Relaxed structures from a DFT study of a Si vacancy near the interface of pseudomorphic Si0.75Ge0.25 on Si(001)

They can include metastable forms and reference structures, such as a clean host or a free molecule. Learned potentials proposed many of the starting structures, and made any amorphous part.

A periodic cell (Ge30Si209, charge -4), relaxed in r2SCAN:
239
Lattice="12.174 0 0 0 12.174 0 0 0 32.9198" pbc="T T T"
Si 7.898 0.635 0.717
Si 11.548 1.883 0.721
Si 3.024 3.068 0.742
Si 6.663 4.321 0.721
Ge 10.322 5.508 0.741
Si 5.453 7.969 0.747
Ge 9.097 9.181 0.748
Ge 0.6 10.348 0.73
Si 4.253 11.603 0.747
Si 1.815 6.732 0.754
Ge 12.147 0.061 2.141
Si 3.643 1.252 2.117
Ge 7.287 2.476 2.12
Si 10.948 3.662 2.129
Si 2.395 4.891 2.097
Si 6.088 6.146 2.089
Si 9.73 7.351 2.142
Si 4.842 9.789 2.136
Si 8.444 11.024 2.136
Si 1.219 8.536 2.162
Si 1.843 0.641 3.499
Si 5.447 1.842 3.511
Si 9.147 3.063 3.509
Si 0.58 4.311 3.48
Ge 4.237 5.535 3.485
Si 7.896 6.757 3.466
Si 11.553 7.94 3.507
Si 3.03 9.213 3.533
Si 6.645 10.424 3.528
Ge 10.255 11.629 3.573
Si 7.28 8.567 4.822
Si 6.055 0.074 4.934
Ge 1.182 2.464 4.88
Ge 4.852 3.665 4.936
Ge 8.519 4.917 4.869
Si 12.161 6.116 4.876
Si 3.604 7.374 4.877
Si 10.947 9.751 4.871
Si 2.483 11.064 4.92
Si 9.635 1.306 4.992
Si 1.81 6.71 6.239
Ge 5.468 7.961 6.247
Si 11.515 1.851 6.292
Si 2.991 3.048 6.314
Si 6.722 4.289 6.3
Si 10.37 5.495 6.274
Ge 9.103 9.142 6.253
Ge 0.609 10.396 6.252
Si 7.777 0.793 6.385
Si 4.242 11.789 6.362
Si 2.439 4.898 7.613
Si 6.059 6.094 7.622
Si 9.7 7.282 7.641
Si 1.209 8.515 7.599
Ge 4.868 9.87 7.644
Si 12.156 0.045 7.664
Si 10.961 3.674 7.658
Ge 8.48 11.053 7.66
Si 3.736 1.45 7.86
Si 7.093 2.587 7.869
Si 4.361 5.157 8.947
Si 1.84 0.615 8.981
Si 9.113 3.072 8.988
Si 0.643 4.243 9.002
Si 7.879 6.689 8.99
Ge 11.557 7.913 9.012
Ge 3.038 9.059 9.022
Si 10.356 11.599 9.039
Si 6.641 10.543 9.078
Si 5.16 2.841 9.697
Ge 6.011 0.363 10.367
Si 9.703 1.237 10.376
Si 1.269 2.413 10.376
Si 8.488 4.862 10.369
Si 0.048 6.055 10.376
Ge 3.73 7.079 10.351
Ge 7.281 8.589 10.364
Si 10.951 9.766 10.409
Si 2.408 10.948 10.37
Si 3.248 2.927 11.535
Si 6.614 4.051 11.53
Ge 11.588 1.778 11.733
Ge 10.342 5.496 11.725
Si 7.933 0.599 11.79
Si 1.863 6.6 11.762
Si 5.514 7.796 11.763
Si 9.137 9.146 11.77
Si 0.629 10.312 11.754
Ge 4.263 11.542 11.752
Si 2.544 4.723 13.011
Si 6.111 5.903 13.015
Si 3.602 1.204 13.107
Si 7.354 2.447 13.093
Si 9.708 7.313 13.12
Si 1.271 8.47 13.085
Ge 4.887 9.645 13.146
Si 8.54 10.949 13.143
Si 0.02 12.108 13.147
Ge 10.972 3.637 13.164
Si 0.721 4.205 14.439
Si 4.291 5.415 14.445
Si 7.891 6.62 14.445
Si 1.843 0.542 14.5
Ge 5.49 1.795 14.471
Si 9.108 3.051 14.523
Ge 11.578 7.912 14.477
Si 3.035 9.062 14.528
Si 6.736 10.309 14.519
Si 10.368 11.522 14.504
Si 7.319 8.456 15.845
Ge 9.735 1.194 15.889
Ge 1.243 2.387 15.891
Si 4.89 3.641 15.878
Si 8.531 4.863 15.884
Ge 0.063 6.019 15.867
Si 3.68 7.232 15.851
Si 10.969 9.733 15.901
Si 2.443 10.904 15.877
Si 6.094 12.12 15.882
Si 6.709 4.245 17.247
Si 5.494 7.877 17.224
Si 9.137 9.083 17.232
Si 4.266 11.526 17.243
Si 7.888 0.562 17.271
Si 11.572 1.805 17.293
Si 3.094 3.027 17.268
Si 10.359 5.438 17.252
Si 1.887 6.665 17.268
Si 0.624 10.326 17.26
Si 3.673 1.186 18.617
Si 7.308 2.412 18.616
Si 10.961 3.631 18.638
Si 2.459 4.84 18.636
Si 6.1 6.067 18.615
Si 9.763 7.275 18.611
Si 1.243 8.495 18.616
Si 4.88 9.701 18.604
Si 8.525 10.909 18.613
Si 0.014 12.147 18.633
Si 1.842 0.595 19.988
Si 5.489 1.807 19.99
Si 9.131 3.022 19.991
Si 0.62 4.247 19.992
Si 4.28 5.465 19.994
Si 7.928 6.679 19.979
Si 11.584 7.894 19.979
Si 3.06 9.114 19.985
Si 6.7 10.318 19.981
Si 10.351 11.537 19.982
Si 9.742 1.194 21.349
Si 10.967 9.719 21.349
Si 6.098 12.152 21.348
Si 1.225 2.42 21.354
Si 4.879 3.636 21.356
Si 8.526 4.854 21.351
Si 0.01 6.074 21.355
Si 3.662 7.291 21.356
Si 7.314 8.501 21.352
Si 2.448 10.942 21.352
Si 7.917 0.596 22.718
Si 11.568 1.817 22.714
Si 3.048 3.04 22.72
Si 6.701 4.254 22.721
Si 10.352 5.472 22.716
Si 1.832 6.693 22.72
Si 5.486 7.906 22.721
Si 9.137 9.122 22.717
Si 0.616 10.343 22.715
Si 4.269 11.56 22.718
Si 3.655 1.214 24.082
Si 7.307 2.426 24.083
Si 10.957 3.646 24.081
Si 2.436 4.867 24.084
Si 6.088 6.081 24.086
Si 9.74 7.298 24.084
Si 1.219 8.52 24.084
Si 4.874 9.735 24.083
Si 8.526 10.949 24.085
Si 0.002 12.169 24.082
Si 1.825 0.617 25.448
Si 5.477 1.831 25.449
Si 9.129 3.046 25.449
Si 0.606 4.268 25.449
Si 11.564 7.919 25.449
Si 3.043 9.139 25.448
Si 4.259 5.484 25.45
Si 7.913 6.699 25.452
Si 6.696 10.352 25.45
Si 10.349 11.572 25.451
Si 6.081 0.005 26.814
Si 9.737 1.225 26.818
Si 1.214 2.445 26.816
Si 4.865 3.658 26.814
Si 8.515 4.872 26.816
Si 12.168 6.094 26.817
Si 3.646 7.313 26.813
Si 7.3 8.527 26.816
Si 10.953 9.746 26.816
Si 2.431 10.967 26.813
Si 7.904 0.625 28.179
Si 11.561 1.848 28.184
Si 3.038 3.063 28.182
Si 6.685 4.275 28.183
Si 10.338 5.491 28.18
Si 1.818 6.716 28.181
Si 5.469 7.928 28.177
Si 9.123 9.148 28.181
Si 0.603 10.366 28.179
Si 4.251 11.584 28.182
Si 12.169 0.021 29.544
Si 3.643 1.239 29.549
Si 7.289 2.449 29.548
Si 2.427 4.893 29.547
Si 6.067 6.103 29.546
Si 9.722 7.318 29.543
Si 1.208 8.544 29.548
Si 4.857 9.755 29.541
Si 8.51 10.977 29.547
Si 10.948 3.673 29.556
Si 1.817 0.636 30.916
Si 5.463 1.854 30.922
Si 9.112 3.066 30.913
Si 0.605 4.294 30.918
Si 4.243 5.511 30.925
Si 7.888 6.725 30.907
Si 11.548 7.934 30.903
Si 3.036 9.156 30.916
Si 6.677 10.377 30.908
Si 10.338 11.6 30.905
Si 10.934 9.764 32.247
Si 6.071 0.024 32.283
Si 9.727 1.244 32.283
Si 1.208 2.464 32.282
Si 4.843 3.681 32.289
Si 8.477 4.894 32.261
Si 0.007 6.129 32.279
Si 3.634 7.338 32.3
Si 7.257 8.547 32.27
Si 2.452 10.992 32.275

A periodic cell (Ge30Si209, charge -4), relaxed in r2SCAN:
239
Lattice="12.174 0 0 0 12.174 0 0 0 32.9198" pbc="T T T"
Si 7.882 0.592 0.717
Si 11.517 1.848 0.736
Si 3.004 3.024 0.738
Si 6.649 4.273 0.718
Si 1.794 6.671 0.728
Si 5.443 7.915 0.727
Ge 0.577 10.308 0.74
Si 4.232 11.56 0.745
Ge 10.302 5.457 0.754
Ge 9.087 9.104 0.763
Si 3.62 1.209 2.117
Ge 7.268 2.43 2.123
Si 2.365 4.842 2.088
Si 6.074 6.097 2.083
Si 1.189 8.459 2.133
Si 4.823 9.724 2.107
Si 8.442 10.966 2.115
Ge 12.112 0.024 2.154
Si 10.905 3.617 2.164
Si 9.69 7.264 2.189
Si 1.813 0.609 3.501
Si 5.43 1.784 3.506
Si 0.557 4.267 3.486
Ge 4.215 5.492 3.454
Si 7.853 6.635 3.53
Si 11.54 7.874 3.51
Si 3.001 9.124 3.483
Si 6.643 10.336 3.473
Si 9.099 3.005 3.56
Ge 10.216 11.589 3.592
Si 7.27 8.502 4.808
Si 2.44 10.965 4.838
Ge 1.135 2.429 4.906
Ge 4.823 3.635 4.903
Si 12.12 6.051 4.898
Si 3.581 7.312 4.862
Si 10.943 9.701 4.853
Si 6.082 12.149 4.863
Si 9.554 1.24 5.045
Ge 8.394 4.771 5.014
Si 1.79 6.663 6.244
Ge 5.458 7.889 6.223
Ge 9.117 9.068 6.222
Ge 0.601 10.37 6.235
Si 4.237 11.634 6.194
Si 11.457 1.819 6.311
Si 2.99 3.018 6.285
Si 10.317 5.414 6.299
Si 7.667 0.731 6.447
Si 6.553 4.049 6.503
Si 3.959 1.332 7.591
Si 2.397 4.852 7.635
Si 6.037 6.041 7.625
Si 9.701 7.234 7.636
Si 1.213 8.502 7.588
Ge 4.915 9.819 7.6
Ge 8.553 10.989 7.603
Si 0.078 0.062 7.656
Si 10.792 3.59 7.712
Si 6.439 2.178 8.224
Si 2.02 0.702 8.914
Si 8.844 2.932 9.011
Si 0.549 4.239 8.993
Si 4.248 5.438 9.012
Si 7.883 6.62 8.982
Ge 11.557 7.915 9
Ge 3.031 9.166 8.986
Si 6.753 10.379 9.026
Si 10.418 11.606 9.014
Ge 6.253 0.267 10.118
Si 5.09 3.556 10.151
Si 1.34 2.464 10.322
Si 2.449 11.047 10.327
Si 9.766 1.241 10.368
Si 8.506 4.823 10.364
Si 0.048 6.076 10.375
Ge 3.676 7.288 10.393
Ge 7.338 8.499 10.364
Si 10.989 9.785 10.393
Si 3.217 3.073 11.611
Ge 4.367 11.686 11.604
Ge 11.664 1.806 11.7
Si 6.689 4.285 11.729
Ge 10.346 5.517 11.718
Si 0.67 10.374 11.726
Si 7.985 0.617 11.754
Si 1.841 6.683 11.774
Si 5.525 7.887 11.781
Si 9.171 9.17 11.76
Si 3.679 1.271 13.061
Si 7.363 2.466 13.077
Ge 11.009 3.661 13.141
Si 2.534 4.845 13.065
Si 6.127 6.078 13.148
Si 9.736 7.349 13.122
Si 1.282 8.549 13.089
Ge 4.936 9.789 13.091
Si 8.565 10.982 13.135
Si 0.057 12.149 13.133
Si 1.896 0.592 14.455
Ge 5.521 1.845 14.483
Si 9.132 3.081 14.496
Si 0.72 4.261 14.458
Si 4.296 5.491 14.5
Si 7.942 6.719 14.508
Ge 11.597 7.968 14.482
Si 3.081 9.148 14.487
Si 6.766 10.37 14.522
Si 10.397 11.565 14.489
Ge 9.753 1.232 15.878
Ge 1.278 2.424 15.871
Si 4.908 3.688 15.89
Si 8.554 4.895 15.876
Ge 0.073 6.076 15.877
Si 3.695 7.324 15.859
Si 7.345 8.538 15.882
Si 10.984 9.786 15.902
Si 2.476 10.962 15.859
Si 6.118 12.168 15.891
Si 6.734 4.283 17.249
Si 5.514 7.928 17.24
Si 0.65 10.374 17.245
Si 4.288 11.566 17.244
Si 7.913 0.606 17.276
Si 11.599 1.839 17.275
Si 3.112 3.063 17.27
Si 10.372 5.476 17.255
Si 1.903 6.724 17.268
Si 9.163 9.145 17.255
Si 0.03 0.009 18.627
Si 3.687 1.22 18.62
Si 7.326 2.448 18.62
Si 10.982 3.661 18.629
Si 2.475 4.883 18.627
Si 6.115 6.102 18.616
Si 9.771 7.311 18.613
Si 1.251 8.542 18.616
Si 4.893 9.743 18.615
Si 8.541 10.958 18.632
Si 1.855 0.621 19.987
Si 5.505 1.833 19.991
Si 9.152 3.048 19.989
Si 0.637 4.276 19.985
Si 4.294 5.489 19.993
Si 7.94 6.707 19.982
Si 11.594 7.923 19.979
Si 3.07 9.142 19.99
Si 6.713 10.349 19.991
Si 10.372 11.571 19.988
Si 8.536 4.875 21.35
Si 6.104 0.002 21.355
Si 9.754 1.219 21.354
Si 1.234 2.444 21.351
Si 4.886 3.656 21.356
Si 0.017 6.097 21.351
Si 3.668 7.311 21.355
Si 7.318 8.523 21.356
Si 10.972 9.741 21.351
Si 2.453 10.965 21.355
Si 7.927 0.61 22.72
Si 11.579 1.833 22.716
Si 3.056 3.051 22.72
Si 6.711 4.265 22.72
Si 10.361 5.485 22.715
Si 1.839 6.703 22.72
Si 5.491 7.917 22.722
Si 9.143 9.134 22.719
Si 0.622 10.354 22.717
Si 4.274 11.572 22.721
Si 0.003 0.002 24.083
Si 3.654 1.22 24.085
Si 7.308 2.433 24.084
Si 10.96 3.655 24.082
Si 2.436 4.872 24.085
Si 6.089 6.086 24.086
Si 9.742 7.304 24.084
Si 1.22 8.525 24.085
Si 4.873 9.741 24.085
Si 8.525 10.956 24.087
Si 9.132 3.043 25.449
Si 1.825 0.611 25.45
Si 5.478 1.827 25.45
Si 0.608 4.263 25.451
Si 4.26 5.479 25.451
Si 7.914 6.696 25.451
Si 11.565 7.915 25.45
Si 3.043 9.134 25.45
Si 6.695 10.349 25.451
Si 10.349 11.568 25.451
Si 9.73 1.215 26.817
Si 1.206 2.432 26.817
Si 4.858 3.648 26.815
Si 8.51 4.863 26.814
Si 12.163 6.085 26.816
Si 3.641 7.303 26.814
Si 7.295 8.519 26.816
Si 10.947 9.738 26.816
Si 2.424 10.956 26.817
Si 6.074 12.17 26.817
Si 7.898 0.607 28.18
Si 11.553 1.823 28.185
Si 3.031 3.041 28.182
Si 6.68 4.256 28.18
Si 10.333 5.472 28.178
Si 1.814 6.695 28.181
Si 5.464 7.91 28.178
Si 9.118 9.131 28.181
Si 0.597 10.346 28.182
Si 4.245 11.566 28.186
Si 7.276 2.426 29.548
Si 2.412 4.864 29.546
Si 6.058 6.078 29.542
Si 9.712 7.295 29.54
Si 1.198 8.517 29.549
Si 4.847 9.731 29.545
Si 8.499 10.955 29.549
Si 3.626 1.215 29.554
Si 10.934 3.646 29.552
Si 12.153 12.165 29.551
Si 1.798 0.604 30.922
Si 5.45 1.822 30.922
Si 9.1 3.034 30.911
Si 0.587 4.254 30.916
Si 4.233 5.472 30.915
Si 7.88 6.691 30.903
Si 11.538 7.898 30.901
Si 3.024 9.123 30.918
Si 6.668 10.347 30.91
Si 10.323 11.561 30.917
Si 9.708 1.211 32.285
Si 1.179 2.428 32.29
Si 4.825 3.645 32.288
Si 8.462 4.857 32.261
Si 12.153 6.081 32.273
Si 3.62 7.292 32.288
Si 7.248 8.508 32.265
Si 10.916 9.713 32.257
Si 2.429 10.954 32.278
Si 6.053 12.164 32.285

A periodic cell (Ge30Si209, charge -3, net moment 1 μB), relaxed in r2SCAN:
239
Lattice="12.174 0 0 0 12.174 0 0 0 32.9198" pbc="T T T"
Si 7.9 0.634 0.717
Si 11.552 1.881 0.72
Si 3.027 3.067 0.742
Si 6.667 4.319 0.721
Ge 10.326 5.506 0.741
Si 5.455 7.967 0.746
Ge 9.101 9.18 0.747
Ge 0.603 10.347 0.73
Si 4.256 11.601 0.746
Si 1.818 6.73 0.753
Ge 12.151 0.059 2.141
Si 3.647 1.251 2.117
Ge 7.29 2.475 2.12
Si 10.952 3.661 2.128
Si 2.399 4.89 2.097
Si 6.091 6.144 2.089
Si 9.735 7.349 2.142
Si 4.846 9.787 2.136
Si 8.448 11.023 2.135
Si 1.223 8.535 2.161
Si 1.846 0.64 3.499
Si 5.45 1.841 3.511
Si 9.15 3.062 3.509
Si 0.584 4.309 3.48
Ge 4.241 5.533 3.485
Si 7.899 6.757 3.466
Si 11.557 7.94 3.507
Si 3.034 9.212 3.533
Si 6.647 10.423 3.527
Ge 10.258 11.629 3.572
Si 7.282 8.567 4.822
Si 6.058 0.073 4.934
Ge 1.185 2.463 4.88
Ge 4.855 3.664 4.936
Ge 8.523 4.917 4.868
Si 12.164 6.115 4.875
Si 3.607 7.374 4.876
Si 10.949 9.751 4.871
Si 2.485 11.064 4.92
Si 9.638 1.305 4.992
Si 1.813 6.71 6.239
Ge 5.47 7.96 6.247
Si 11.518 1.851 6.291
Si 2.993 3.047 6.313
Si 6.726 4.288 6.298
Si 10.373 5.496 6.272
Ge 9.105 9.143 6.253
Ge 0.611 10.396 6.252
Si 7.78 0.793 6.384
Si 4.245 11.789 6.362
Si 2.44 4.898 7.613
Si 6.061 6.093 7.621
Si 9.701 7.283 7.64
Si 1.21 8.515 7.599
Ge 4.868 9.87 7.643
Si 12.156 0.045 7.664
Si 10.962 3.675 7.657
Ge 8.48 11.054 7.659
Si 3.737 1.45 7.861
Si 7.094 2.585 7.868
Si 4.362 5.157 8.947
Si 1.839 0.615 8.981
Si 9.113 3.074 8.986
Si 0.643 4.245 9.002
Si 7.879 6.691 8.989
Ge 11.557 7.914 9.012
Ge 3.038 9.06 9.021
Si 10.355 11.601 9.038
Si 6.639 10.546 9.075
Si 5.154 2.842 9.701
Ge 6.008 0.366 10.368
Si 9.703 1.239 10.375
Si 1.267 2.414 10.376
Si 8.486 4.863 10.368
Si 0.047 6.056 10.376
Ge 3.729 7.08 10.351
Ge 7.281 8.592 10.363
Si 10.95 9.768 10.409
Si 2.407 10.949 10.369
Si 3.246 2.929 11.535
Si 6.611 4.053 11.53
Ge 11.586 1.78 11.733
Ge 10.339 5.497 11.724
Si 7.931 0.602 11.789
Si 1.861 6.603 11.761
Si 5.513 7.799 11.762
Si 9.135 9.148 11.77
Si 0.627 10.315 11.754
Ge 4.261 11.544 11.752
Si 2.543 4.725 13.011
Si 6.108 5.906 13.016
Si 3.599 1.206 13.107
Si 7.351 2.45 13.093
Si 9.705 7.314 13.12
Si 1.268 8.472 13.085
Ge 4.885 9.648 13.146
Si 8.537 10.951 13.143
Si 0.017 12.111 13.146
Ge 10.969 3.64 13.164
Si 0.718 4.207 14.438
Si 4.288 5.417 14.446
Si 7.888 6.623 14.446
Si 1.839 0.545 14.5
Ge 5.487 1.798 14.47
Si 9.105 3.053 14.523
Ge 11.575 7.913 14.477
Si 3.032 9.065 14.528
Si 6.733 10.312 14.519
Si 10.364 11.524 14.503
Si 7.316 8.459 15.845
Ge 9.732 1.197 15.889
Ge 1.24 2.39 15.891
Si 4.887 3.643 15.878
Si 8.528 4.865 15.884
Ge 0.061 6.022 15.866
Si 3.677 7.235 15.851
Si 10.966 9.736 15.9
Si 2.44 10.907 15.876
Si 6.09 12.123 15.881
Si 6.706 4.247 17.247
Si 5.491 7.878 17.224
Si 9.134 9.085 17.232
Si 4.263 11.528 17.242
Si 7.885 0.564 17.271
Si 11.569 1.807 17.293
Si 3.091 3.029 17.268
Si 10.356 5.44 17.25
Si 1.884 6.667 17.268
Si 0.62 10.328 17.259
Si 3.67 1.188 18.617
Si 7.305 2.414 18.616
Si 10.957 3.633 18.637
Si 2.456 4.842 18.636
Si 6.097 6.068 18.615
Si 9.76 7.276 18.61
Si 1.239 8.498 18.615
Si 4.878 9.703 18.604
Si 8.522 10.912 18.613
Si 0.011 12.149 18.632
Si 1.839 0.595 19.987
Si 5.486 1.807 19.989
Si 9.128 3.022 19.99
Si 0.617 4.248 19.991
Si 4.277 5.465 19.994
Si 7.926 6.679 19.978
Si 11.581 7.894 19.979
Si 3.057 9.114 19.985
Si 6.697 10.319 19.981
Si 10.348 11.538 19.981
Si 9.74 1.195 21.349
Si 10.964 9.72 21.349
Si 6.096 12.153 21.348
Si 1.223 2.421 21.353
Si 4.877 3.636 21.356
Si 8.524 4.855 21.351
Si 0.008 6.075 21.355
Si 3.66 7.292 21.355
Si 7.312 8.502 21.352
Si 2.446 10.943 21.351
Si 7.916 0.595 22.718
Si 11.566 1.816 22.714
Si 3.046 3.039 22.719
Si 6.699 4.253 22.721
Si 10.35 5.471 22.715
Si 1.831 6.692 22.72
Si 5.484 7.905 22.72
Si 9.136 9.121 22.717
Si 0.614 10.342 22.714
Si 4.267 11.559 22.717
Si 3.654 1.213 24.082
Si 7.307 2.426 24.083
Si 10.957 3.646 24.081
Si 2.435 4.866 24.084
Si 6.088 6.08 24.086
Si 9.74 7.297 24.084
Si 1.219 8.519 24.083
Si 4.873 9.734 24.083
Si 8.525 10.949 24.085
Si 0.001 12.169 24.082
Si 1.824 0.615 25.448
Si 5.477 1.829 25.448
Si 9.129 3.044 25.449
Si 0.606 4.266 25.448
Si 4.258 5.482 25.45
Si 11.563 7.917 25.449
Si 3.043 9.137 25.447
Si 6.695 10.35 25.45
Si 7.912 6.697 25.451
Si 10.348 11.569 25.451
Si 6.082 0.004 26.814
Si 9.738 1.224 26.818
Si 1.215 2.444 26.815
Si 4.866 3.657 26.814
Si 8.516 4.87 26.816
Si 12.168 6.093 26.817
Si 3.647 7.311 26.812
Si 7.302 8.525 26.816
Si 10.954 9.745 26.816
Si 2.432 10.965 26.813
Si 7.904 0.622 28.179
Si 11.562 1.845 28.184
Si 3.04 3.061 28.182
Si 6.686 4.272 28.182
Si 10.339 5.488 28.181
Si 1.82 6.713 28.18
Si 5.47 7.925 28.176
Si 9.124 9.145 28.181
Si 0.605 10.363 28.179
Si 4.253 11.581 28.181
Si 12.172 0.019 29.544
Si 3.646 1.237 29.549
Si 7.292 2.447 29.548
Si 2.43 4.891 29.547
Si 6.069 6.101 29.545
Si 9.724 7.316 29.543
Si 1.211 8.542 29.548
Si 4.86 9.753 29.541
Si 8.512 10.975 29.547
Si 10.951 3.671 29.556
Si 1.819 0.634 30.915
Si 5.465 1.852 30.922
Si 9.115 3.063 30.913
Si 0.607 4.292 30.918
Si 4.245 5.508 30.924
Si 7.89 6.723 30.906
Si 11.55 7.932 30.902
Si 3.038 9.153 30.915
Si 6.679 10.374 30.907
Si 10.341 11.597 30.904
Si 10.937 9.763 32.247
Si 6.075 0.022 32.283
Si 9.731 1.242 32.283
Si 1.211 2.462 32.281
Si 4.847 3.68 32.289
Si 8.481 4.892 32.26
Si 0.01 6.128 32.279
Si 3.638 7.337 32.299
Si 7.26 8.545 32.27
Si 2.455 10.99 32.274

A periodic cell (Ge30Si209, charge -3, net moment 1 μB), relaxed in r2SCAN:
239
Lattice="12.174 0 0 0 12.174 0 0 0 32.9198" pbc="T T T"
Si 7.884 0.591 0.718
Si 11.519 1.846 0.737
Si 3.006 3.023 0.739
Si 6.652 4.272 0.718
Si 1.796 6.67 0.727
Si 5.445 7.913 0.727
Ge 0.579 10.307 0.741
Si 4.234 11.559 0.745
Ge 10.304 5.456 0.754
Ge 9.089 9.103 0.763
Si 3.622 1.208 2.117
Ge 7.27 2.429 2.123
Si 2.368 4.841 2.088
Si 6.076 6.096 2.083
Si 1.191 8.458 2.133
Si 4.825 9.723 2.107
Si 8.444 10.965 2.115
Ge 12.114 0.023 2.154
Si 10.907 3.616 2.163
Si 9.693 7.263 2.188
Si 1.815 0.608 3.502
Si 5.432 1.783 3.506
Si 0.558 4.265 3.486
Ge 4.217 5.491 3.454
Si 7.855 6.634 3.53
Si 11.543 7.873 3.509
Si 3.004 9.123 3.482
Si 6.645 10.335 3.473
Si 9.1 3.004 3.56
Ge 10.218 11.588 3.591
Si 7.272 8.501 4.809
Si 2.442 10.964 4.839
Ge 1.137 2.428 4.906
Ge 4.825 3.634 4.903
Si 12.122 6.051 4.897
Si 3.583 7.312 4.862
Si 10.945 9.701 4.853
Si 6.084 12.149 4.863
Si 9.556 1.239 5.045
Ge 8.396 4.771 5.014
Si 1.791 6.663 6.244
Ge 5.459 7.888 6.223
Ge 9.118 9.068 6.222
Ge 0.602 10.37 6.235
Si 4.239 11.633 6.193
Si 11.457 1.819 6.311
Si 2.992 3.018 6.285
Si 10.318 5.414 6.299
Si 7.668 0.731 6.447
Si 6.554 4.049 6.502
Si 3.961 1.332 7.59
Si 2.397 4.852 7.635
Si 6.037 6.041 7.625
Si 9.701 7.234 7.636
Si 1.214 8.502 7.588
Ge 4.915 9.819 7.6
Ge 8.554 10.989 7.603
Si 0.079 0.062 7.656
Si 10.792 3.59 7.712
Si 6.439 2.177 8.224
Si 2.02 0.702 8.914
Si 8.842 2.932 9.011
Si 0.548 4.239 8.993
Si 4.247 5.438 9.013
Si 7.883 6.62 8.982
Ge 11.556 7.915 9
Ge 3.031 9.167 8.986
Si 6.753 10.379 9.026
Si 10.418 11.606 9.013
Ge 6.252 0.268 10.118
Si 5.089 3.556 10.151
Si 1.339 2.464 10.322
Si 2.449 11.047 10.327
Si 9.764 1.241 10.368
Si 8.505 4.824 10.364
Si 0.046 6.077 10.375
Ge 3.675 7.289 10.393
Ge 7.338 8.499 10.364
Si 10.988 9.785 10.393
Si 3.216 3.073 11.611
Ge 4.365 11.687 11.605
Ge 11.662 1.807 11.7
Si 6.687 4.286 11.73
Ge 10.345 5.517 11.718
Si 0.669 10.375 11.726
Si 7.983 0.618 11.754
Si 1.839 6.684 11.774
Si 5.524 7.888 11.78
Si 9.169 9.171 11.759
Si 3.677 1.271 13.061
Si 7.361 2.467 13.078
Ge 11.007 3.661 13.141
Si 2.532 4.846 13.065
Si 6.125 6.08 13.148
Si 9.734 7.35 13.122
Si 1.28 8.55 13.09
Ge 4.934 9.79 13.091
Si 8.563 10.982 13.135
Si 0.055 12.15 13.133
Si 1.893 0.593 14.456
Ge 5.519 1.846 14.483
Si 9.13 3.082 14.496
Si 0.718 4.261 14.458
Si 4.294 5.492 14.501
Si 7.939 6.72 14.509
Ge 11.595 7.968 14.482
Si 3.079 9.149 14.487
Si 6.764 10.371 14.522
Si 10.395 11.566 14.489
Ge 9.752 1.233 15.878
Ge 1.276 2.426 15.871
Si 4.906 3.689 15.889
Si 8.552 4.896 15.876
Ge 0.071 6.077 15.876
Si 3.693 7.325 15.86
Si 7.343 8.539 15.882
Si 10.982 9.787 15.903
Si 2.474 10.963 15.859
Si 6.116 12.169 15.891
Si 6.731 4.284 17.249
Si 5.512 7.929 17.24
Si 0.647 10.375 17.245
Si 4.286 11.567 17.244
Si 7.911 0.606 17.276
Si 11.596 1.84 17.275
Si 3.11 3.063 17.27
Si 10.37 5.476 17.254
Si 1.9 6.724 17.268
Si 9.16 9.146 17.256
Si 0.028 0.01 18.626
Si 3.686 1.221 18.62
Si 7.324 2.449 18.62
Si 10.98 3.662 18.629
Si 2.473 4.884 18.627
Si 6.113 6.103 18.616
Si 9.769 7.312 18.613
Si 1.249 8.544 18.617
Si 4.891 9.744 18.616
Si 8.539 10.959 18.632
Si 1.853 0.621 19.987
Si 5.503 1.833 19.991
Si 9.15 3.049 19.989
Si 0.635 4.277 19.985
Si 4.292 5.49 19.993
Si 7.938 6.707 19.982
Si 11.592 7.924 19.979
Si 3.068 9.143 19.989
Si 6.711 10.35 19.991
Si 10.37 11.571 19.988
Si 8.535 4.876 21.35
Si 6.103 0.003 21.355
Si 9.753 1.22 21.354
Si 1.233 2.445 21.351
Si 4.885 3.657 21.357
Si 0.016 6.097 21.351
Si 3.667 7.312 21.355
Si 7.318 8.524 21.356
Si 10.971 9.742 21.351
Si 2.452 10.966 21.355
Si 7.926 0.61 22.72
Si 11.578 1.833 22.716
Si 3.055 3.051 22.72
Si 6.71 4.265 22.72
Si 10.36 5.485 22.715
Si 1.838 6.703 22.72
Si 5.49 7.917 22.722
Si 9.142 9.134 22.719
Si 0.62 10.354 22.717
Si 4.273 11.572 22.721
Si 0.002 0.003 24.083
Si 3.654 1.221 24.085
Si 7.308 2.434 24.084
Si 10.96 3.655 24.082
Si 2.436 4.872 24.085
Si 6.089 6.087 24.086
Si 9.742 7.305 24.084
Si 1.22 8.525 24.085
Si 4.873 9.741 24.085
Si 8.525 10.956 24.087
Si 5.478 1.827 25.45
Si 9.132 3.043 25.449
Si 3.043 9.133 25.45
Si 1.825 0.611 25.45
Si 0.608 4.263 25.451
Si 4.26 5.478 25.45
Si 7.914 6.696 25.451
Si 11.565 7.915 25.45
Si 6.695 10.349 25.451
Si 10.349 11.567 25.451
Si 9.73 1.216 26.818
Si 1.207 2.432 26.818
Si 4.859 3.648 26.815
Si 8.511 4.863 26.814
Si 12.164 6.085 26.817
Si 3.642 7.303 26.814
Si 7.296 8.519 26.816
Si 10.948 9.738 26.816
Si 2.425 10.956 26.816
Si 6.075 12.171 26.817
Si 7.899 0.606 28.18
Si 11.554 1.822 28.186
Si 3.032 3.04 28.182
Si 6.681 4.255 28.18
Si 10.334 5.471 28.179
Si 1.815 6.694 28.181
Si 5.465 7.909 28.178
Si 9.118 9.13 28.181
Si 0.599 10.345 28.182
Si 4.246 11.565 28.186
Si 7.278 2.426 29.548
Si 2.414 4.864 29.546
Si 6.06 6.078 29.542
Si 9.714 7.295 29.54
Si 1.201 8.517 29.549
Si 4.849 9.731 29.544
Si 8.501 10.954 29.549
Si 3.628 1.214 29.554
Si 10.935 3.646 29.552
Si 12.155 12.165 29.551
Si 1.8 0.603 30.922
Si 5.451 1.821 30.922
Si 9.102 3.033 30.911
Si 0.589 4.254 30.916
Si 4.235 5.471 30.915
Si 7.882 6.69 30.903
Si 11.54 7.897 30.901
Si 3.026 9.122 30.917
Si 6.67 10.345 30.91
Si 10.325 11.559 30.917
Si 9.71 1.21 32.285
Si 1.181 2.427 32.29
Si 4.828 3.645 32.288
Si 8.464 4.856 32.261
Si 12.155 6.081 32.273
Si 3.623 7.291 32.287
Si 7.251 8.507 32.266
Si 10.919 9.713 32.258
Si 2.431 10.953 32.279
Si 6.056 12.164 32.285
